Relaxed crystal structures

W3P (I-42m), relaxed in PBEsol:
{"group": "I-42m", "cell": {"a": 9.784, "c": 4.815}, "sites": [["W", "8f", 0.3544, 0, 0], ["W", "8i", 0.0938, 0.0938, 0.232], ["W", "8i", 0.2001, 0.2001, 0.7281], ["P", "8g", 0.2919, 0, 0.5]]}
